Relaxed structures: Im-3m Na(110) on Pm-3n V3Sb(110)

8 cells of Na(110) on 3 of V3Sb(110), with [001] along [1-11]; the film is strained by +1.4% and +1.4% in the plane and −1.0% along its normal. The learned potential PET-MAD placed the film on the substrate, for up to three pairs of terminations. DFT then relaxed up to 6 Å on each side of the interface, with the rest of the substrate held and the rest of the film rigid, and the same atoms of each slab alone.

The interface (32 Na, 24 Sb and 72 V atoms), relaxed in r2SCAN+rVV10:
128
Lattice="4.8986 6.9276 0 -9.7972 6.9276 0 0 0 38.4" pbc="T T F"
Sb 0 0.012 7.415
Sb -2.45 3.448 7.42
Sb -4.898 6.94 7.415
Sb 0 6.94 7.415
Sb -7.348 10.376 7.42
Sb -2.45 10.375 7.42
V -4.9 4.29 8.328
V -0.002 4.29 8.328
V -7.35 6.103 8.331
V -2.451 6.103 8.331
V 2.447 6.103 8.331
V -4.9 11.217 8.328
V -1.222 1.729 9.212
V 1.224 1.73 9.212
V -6.121 8.657 9.212
V -3.675 8.658 9.212
V -1.222 8.657 9.212
V 1.224 8.658 9.212
V -2.45 4.378 9.993
V 2.448 4.378 9.993
V -4.9 6.014 9.989
V -0.001 6.014 9.989
V -2.45 11.306 9.993
V -4.9 12.942 9.989
Sb -4.899 3.466 10.907
Sb 0 3.466 10.907
Sb -7.348 6.926 10.908
Sb -2.45 6.926 10.908
Sb 2.449 6.926 10.908
Sb -4.899 10.393 10.907
V 0 0.877 11.743
V -2.45 2.588 11.744
V -4.899 7.805 11.743
V 0 7.805 11.743
V -7.349 9.516 11.744
V -2.45 9.516 11.744
V -6.123 5.196 12.612
V -3.674 5.196 12.612
V -1.225 5.196 12.612
V 1.225 5.196 12.612
V 3.674 5.196 12.612
V -3.674 12.123 12.612
V 0 2.598 13.478
V -7.348 7.794 13.478
V -2.449 7.794 13.478
V 2.449 7.794 13.478
V -4.899 9.525 13.478
V 0 9.525 13.478
Sb 0 0 14.344
Sb -2.449 3.464 14.344
Sb 2.449 3.464 14.344
Sb -4.899 6.928 14.344
Sb 0 6.928 14.344
Sb -2.449 10.392 14.344
V -4.898 4.351 15.208
V -0.001 4.357 15.201
V -7.35 6.037 15.207
V -2.448 6.033 15.2
V 2.45 6.039 15.213
V -4.894 11.284 15.21
V -1.228 1.724 16.029
V -8.571 8.657 16.038
V -6.125 8.658 16.044
V -3.68 8.667 16.041
V -1.227 8.667 16.033
V 1.224 8.658 16.036
V -2.462 4.351 16.942
V 2.431 4.35 16.95
V 0.009 6.043 16.946
V -4.901 6.047 16.954
V -2.448 11.265 16.955
V -4.912 12.982 16.953
Sb -0.008 3.41 17.744
Sb -7.355 6.955 17.747
Sb -2.451 6.974 17.738
Sb 2.45 6.985 17.767
Sb -0.008 10.338 17.759
Sb -4.901 10.369 17.751
V 0.022 0.869 18.914
V -2.452 2.593 18.903
V -4.91 7.82 18.86
V -0.016 7.803 18.889
V -7.331 9.5 18.866
V -2.469 9.518 18.893
V -6.086 5.228 19.415
V -3.674 5.199 19.391
V -1.214 5.205 19.402
V 1.211 5.192 19.39
V 3.644 5.183 19.429
V -3.663 12.117 19.464
V -0.099 2.573 20.28
V -7.39 7.758 20.276
V -2.38 7.843 20.26
V 2.28 7.769 20.319
V -5.044 9.545 20.272
V 0.203 9.577 20.31
Na 2.009 3.775 22.12
Na -4.455 6.64 22.109
Na -0.087 6.653 22.141
Na 4.496 6.675 22.138
Na -1.957 10.749 22.141
Na -2.361 3.78 22.156
Na -4.851 10.34 23.205
Na -7.276 7.212 23.284
Na 1.243 8.691 24.737
Na -2.406 8.547 25.141
Na -0.003 1.922 25.183
Na -4.86 5.131 25.51
Na 2.513 5.367 25.505
Na -1.172 5.243 25.559
Na -6.058 8.754 25.914
Na -3.616 12.178 25.857
Na -2.393 3.522 28.584
Na 1.28 3.522 28.584
Na -7.292 6.986 28.584
Na -3.618 6.986 28.584
Na 0.056 6.985 28.584
Na 3.73 6.985 28.584
Na -4.843 10.449 28.584
Na -1.169 10.449 28.584
Na 0.056 1.794 31.51
Na -4.843 5.258 31.51
Na -1.169 5.258 31.51
Na 2.505 5.258 31.51
Na -6.067 8.722 31.51
Na -2.393 8.721 31.51
Na 1.281 8.721 31.51
Na -3.618 12.185 31.51

The strained slab of Im-3m Na(110) alone (32 Na atoms), relaxed in r2SCAN+rVV10:
32
Lattice="4.8986 6.9276 0 -9.7972 6.9276 0 0 0 22.4" pbc="T T F"
Na -2.369 3.521 6.835
Na 1.31 3.509 6.838
Na -7.256 6.982 6.847
Na -3.576 6.979 6.836
Na 0.087 6.977 6.843
Na 3.768 6.984 6.842
Na -4.812 10.441 6.837
Na -1.148 10.439 6.829
Na 0.088 1.779 9.724
Na -4.818 5.244 9.712
Na -1.145 5.243 9.719
Na 2.528 5.244 9.716
Na -6.033 8.714 9.723
Na -2.36 8.708 9.718
Na 1.315 8.712 9.715
Na -3.588 12.166 9.717
Na -2.372 3.52 12.645
Na 1.302 3.52 12.645
Na -7.271 6.984 12.645
Na -3.597 6.984 12.645
Na 0.077 6.984 12.645
Na 3.751 6.983 12.645
Na -4.822 10.447 12.645
Na -1.148 10.447 12.645
Na 0.077 1.792 15.571
Na -4.821 5.256 15.571
Na -1.147 5.256 15.571
Na 2.527 5.256 15.571
Na -6.046 8.72 15.571
Na -2.372 8.72 15.571
Na 1.302 8.719 15.571
Na -3.597 12.183 15.571

The interface (32 Na, 24 Sb and 72 V atoms), relaxed in r2SCAN+rVV10:
128
Lattice="4.8986 6.9276 0 -9.7972 6.9276 0 0 0 38.4" pbc="T T F"
Sb 0.008 0.049 7.008
Sb -4.89 6.977 7.008
Sb 0.008 6.977 7.008
V -7.342 6.207 8.017
V -2.443 6.207 8.017
V 2.455 6.207 8.017
V -4.888 4.35 8.063
V 0.01 4.35 8.063
V -4.888 11.277 8.063
V -1.215 1.723 8.909
V 1.218 1.722 8.913
V -3.68 8.649 8.913
V 1.218 8.649 8.913
V -6.114 8.65 8.909
V -1.215 8.65 8.909
V -2.452 4.355 9.492
V 2.447 4.355 9.492
V -2.451 11.282 9.492
V -4.897 6.014 9.598
V 0.001 6.014 9.598
V -4.897 12.941 9.598
Sb -4.899 3.487 10.58
Sb -0.001 3.487 10.58
Sb -7.345 6.896 10.589
Sb -2.446 6.896 10.589
Sb 2.452 6.896 10.589
Sb -4.899 10.414 10.58
V 0.003 0.889 11.406
V -2.449 2.59 11.373
V -4.895 7.817 11.406
V 0.003 7.817 11.406
V -7.348 9.518 11.373
V -2.449 9.518 11.373
V -6.115 5.191 12.295
V -3.678 5.192 12.294
V -1.217 5.191 12.295
V 1.221 5.192 12.294
V -6.115 12.119 12.295
V -3.678 12.12 12.294
V 0 2.598 13.129
V -7.348 7.794 13.129
V -2.449 7.794 13.129
V 2.449 7.794 13.129
V -4.899 9.525 13.129
V 0 9.525 13.129
Sb 0 0 13.995
Sb -2.449 3.464 13.995
Sb 2.449 3.464 13.995
Sb -4.899 6.928 13.995
Sb 0 6.928 13.995
Sb -2.449 10.392 13.995
V -4.899 4.33 14.861
V 0 4.33 14.861
V -7.348 6.062 14.861
V -2.449 6.062 14.861
V 2.449 6.062 14.861
V -4.899 11.257 14.861
V -1.223 1.737 15.695
V 1.22 1.74 15.694
V -6.126 8.656 15.688
V -3.671 8.654 15.692
V -1.228 8.65 15.691
V 1.225 8.659 15.689
V 2.439 4.348 16.606
V -2.449 4.354 16.605
V -4.898 6.038 16.614
V -0.005 6.033 16.616
V -2.45 11.278 16.604
V -4.901 12.963 16.612
Sb -0.011 3.412 17.424
Sb -7.348 6.973 17.406
Sb -2.45 6.964 17.425
Sb 2.449 6.97 17.406
Sb -4.901 10.331 17.393
Sb 0.002 10.334 17.389
V -2.458 2.568 18.424
V -7.352 9.5 18.426
V -2.454 9.497 18.436
V 0 0.891 18.576
V -4.897 7.806 18.571
V 0.003 7.816 18.566
V -6.128 5.172 19.01
V 1.231 5.186 19.038
V -6.113 12.126 19.028
V -3.68 12.123 19.029
V -3.696 5.201 19.063
V -1.221 5.206 19.092
V -7.456 7.84 19.937
V 2.414 7.828 19.936
V 0.009 2.787 20.029
V -2.436 7.84 19.961
V -4.886 9.728 19.962
V -0.039 9.73 19.956
Sb -2.5 3.532 20.997
Sb 2.508 3.568 21.006
Sb -2.467 10.509 21.03
Na -5.489 6.015 21.814
Na -4.884 12.764 21.832
Na 0.647 5.881 21.952
Na -2.45 5.986 22.774
Na -0.295 9.078 22.939
Na -4.406 9.036 22.973
Na -1.538 1.687 23.155
Na -7.914 8.519 23.195
Na -2.726 11.276 25.128
Na -6.51 11.064 25.427
Na -4.021 4.056 25.744
Na -0.409 4.096 25.654
Na 1.576 7.338 25.793
Na -5.592 7.381 25.802
Na -2.003 7.622 25.852
Na -9.402 7.379 25.975
Na -1.844 2.268 28.757
Na -6.743 5.732 28.757
Na -3.069 5.732 28.757
Na 0.605 5.732 28.757
Na -7.967 9.196 28.757
Na -4.293 9.196 28.757
Na -0.62 9.196 28.757
Na -5.518 12.66 28.757
Na -4.293 4.005 31.682
Na -0.619 4.005 31.682
Na -9.192 7.468 31.682
Na -5.518 7.468 31.682
Na -1.844 7.468 31.682
Na 1.83 7.468 31.682
Na -6.742 10.932 31.682
Na -3.069 10.932 31.682

The interface (32 Na, 24 Sb and 72 V atoms), relaxed in r2SCAN+rVV10:
128
Lattice="4.8986 6.9276 0 -9.7972 6.9276 0 0 0 38.4" pbc="T T F"
V -4.896 4.312 7.277
V 0.003 4.312 7.277
V -7.343 6.101 7.277
V -2.444 6.101 7.277
V 2.454 6.101 7.277
V -4.896 11.24 7.277
V -1.239 1.734 8.13
V -8.566 8.654 8.134
V -6.138 8.662 8.13
V -3.667 8.654 8.134
V -1.239 8.662 8.13
V 1.231 8.654 8.134
V -2.452 4.364 8.689
V 2.446 4.364 8.689
V -4.898 6.034 8.688
V 0.001 6.034 8.688
V -2.452 11.292 8.689
V -4.898 12.961 8.688
Sb -4.899 3.503 9.796
Sb 0 3.503 9.796
Sb -7.345 6.885 9.802
Sb -2.446 6.885 9.802
Sb 2.452 6.885 9.802
Sb -4.899 10.43 9.796
V 0.003 0.88 10.576
V -2.449 2.583 10.576
V -4.896 7.808 10.576
V 0.003 7.808 10.576
V -7.348 9.511 10.576
V -2.449 9.511 10.576
V -6.12 5.193 11.511
V -3.673 5.194 11.51
V -1.221 5.193 11.511
V 1.225 5.194 11.51
V -6.12 12.12 11.511
V -3.673 12.121 11.51
V 0 2.598 12.33
V -7.348 7.794 12.33
V -2.449 7.794 12.33
V 2.449 7.794 12.33
V -4.899 9.525 12.33
V 0 9.525 12.33
Sb 0 0 13.196
Sb -2.449 3.464 13.196
Sb 2.449 3.464 13.196
Sb -4.899 6.928 13.196
Sb 0 6.928 13.196
Sb -2.449 10.392 13.196
V -4.899 4.33 14.062
V 0 4.33 14.062
V -7.348 6.062 14.062
V -2.449 6.062 14.062
V 2.449 6.062 14.062
V -4.899 11.257 14.062
V -1.226 1.729 14.918
V 1.225 1.732 14.917
V -6.122 8.663 14.919
V -3.674 8.661 14.919
V -1.225 8.659 14.919
V 1.224 8.659 14.919
V -2.453 4.342 15.815
V 2.449 4.341 15.817
V 0 6.049 15.812
V -4.896 6.051 15.815
V -2.452 11.27 15.813
V -4.899 12.977 15.816
Sb 0 3.455 16.619
Sb -7.349 6.936 16.62
Sb -2.453 6.935 16.628
Sb 2.447 6.934 16.631
Sb -4.898 10.385 16.633
Sb 0.002 10.387 16.626
V -0.005 0.909 17.559
V -2.444 2.557 17.563
V -4.906 7.835 17.567
V -0.006 7.833 17.556
V -7.344 9.482 17.559
V -2.444 9.487 17.558
V -6.118 5.209 18.319
V -3.675 5.197 18.329
V -1.232 5.183 18.318
V 1.225 5.187 18.322
V 3.673 5.196 18.335
V -3.676 12.133 18.324
V -0.003 2.68 19.18
V -7.349 7.71 19.183
V -2.448 7.733 19.188
V 2.433 7.72 19.203
V -4.886 9.603 19.208
V -0.005 9.588 19.184
Sb -0.021 6.909 20.136
Sb -2.429 10.41 20.14
Sb -0.007 0.022 20.158
Sb -2.476 3.44 20.163
Sb -4.875 6.95 20.167
Sb -7.349 10.372 20.156
Na 2.118 5.741 22.043
Na -4.498 11.636 22.09
Na -5.516 4.874 22.21
Na -1.917 5.572 22.164
Na -0.532 2.13 22.382
Na -6.825 8.3 22.389
Na 0.672 8.811 22.443
Na -3.193 8.546 22.459
Na -3.009 3.584 25.329
Na 0.688 3.617 25.331
Na -8.142 6.885 25.336
Na -4.442 6.898 25.347
Na -0.695 6.991 25.342
Na 2.988 7.02 25.348
Na -5.548 10.394 25.343
Na -1.867 10.423 25.351
Na -0.683 1.792 28.377
Na -5.581 5.256 28.377
Na -1.907 5.256 28.377
Na 1.767 5.256 28.377
Na -6.806 8.72 28.377
Na -3.132 8.72 28.377
Na 0.542 8.72 28.377
Na -4.357 12.183 28.377
Na -3.132 3.528 31.303
Na 0.542 3.528 31.303
Na -8.03 6.992 31.303
Na -4.356 6.992 31.303
Na -0.682 6.992 31.303
Na 2.991 6.992 31.303
Na -5.581 10.456 31.303
Na -1.907 10.456 31.303

The slab of Pm-3n V3Sb(110) alone (24 Sb and 72 V atoms), relaxed in r2SCAN+rVV10:
96
Lattice="4.8986 6.9276 0 -9.7972 6.9276 0 0 0 25.92" pbc="T T F"
V -4.896 4.312 6.541
V 0.003 4.312 6.541
V -7.343 6.101 6.541
V -2.444 6.101 6.541
V 2.454 6.101 6.541
V -4.896 11.24 6.541
V -1.239 1.734 7.394
V -8.566 8.654 7.398
V -6.138 8.662 7.394
V -3.667 8.654 7.398
V -1.239 8.662 7.394
V 1.231 8.654 7.398
V -2.452 4.364 7.953
V 2.446 4.364 7.953
V -4.898 6.034 7.952
V 0.001 6.034 7.952
V -2.452 11.292 7.953
V -4.898 12.961 7.952
Sb -4.899 3.503 9.06
Sb 0 3.503 9.06
Sb -7.345 6.885 9.066
Sb -2.446 6.885 9.066
Sb 2.452 6.885 9.066
Sb -4.899 10.43 9.06
V 0.003 0.88 9.84
V -2.449 2.583 9.839
V -4.896 7.808 9.84
V 0.003 7.808 9.84
V -7.348 9.511 9.839
V -2.449 9.511 9.839
V -6.12 5.193 10.775
V -3.673 5.194 10.774
V -1.221 5.193 10.775
V 1.225 5.194 10.774
V -6.12 12.12 10.775
V -3.673 12.121 10.774
V 0 2.598 11.594
V -7.348 7.794 11.594
V -2.449 7.794 11.594
V 2.449 7.794 11.594
V -4.899 9.525 11.594
V 0 9.525 11.594
Sb 0 0 12.46
Sb -2.449 3.464 12.46
Sb 2.449 3.464 12.46
Sb -4.899 6.928 12.46
Sb 0 6.928 12.46
Sb -2.449 10.392 12.46
V -4.899 4.33 13.326
V 0 4.33 13.326
V -7.348 6.062 13.326
V -2.449 6.062 13.326
V 2.449 6.062 13.326
V -4.899 11.257 13.326
V -1.224 1.732 14.186
V 1.225 1.732 14.188
V -6.123 8.659 14.186
V -3.674 8.659 14.188
V -1.225 8.659 14.186
V 1.225 8.659 14.188
V -2.455 4.344 15.079
V 2.443 4.344 15.079
V -4.892 6.047 15.079
V 0.006 6.047 15.079
V -2.455 11.272 15.079
V -4.893 12.975 15.079
Sb -0.003 3.46 15.895
Sb -7.345 6.932 15.895
Sb -2.446 6.932 15.895
Sb 2.452 6.932 15.895
Sb -4.902 10.387 15.895
Sb -0.003 10.387 15.895
V 0.002 0.924 16.806
V -2.451 2.539 16.806
V -4.897 7.852 16.806
V 0.002 7.852 16.806
V -7.35 9.467 16.806
V -2.451 9.467 16.806
V -6.123 5.196 17.587
V -3.674 5.195 17.59
V -1.224 5.196 17.587
V 1.225 5.195 17.59
V 3.674 5.196 17.587
V -3.674 12.123 17.59
V 0.013 2.691 18.503
V -7.359 7.7 18.503
V -2.461 7.701 18.503
V 2.438 7.701 18.503
V -4.885 9.619 18.503
V 0.013 9.619 18.503
Sb -2.44 3.462 19.383
Sb -4.906 6.93 19.383
Sb -0.008 6.93 19.383
Sb 4.891 6.93 19.383
Sb -7.338 10.389 19.383
Sb -2.44 10.389 19.383
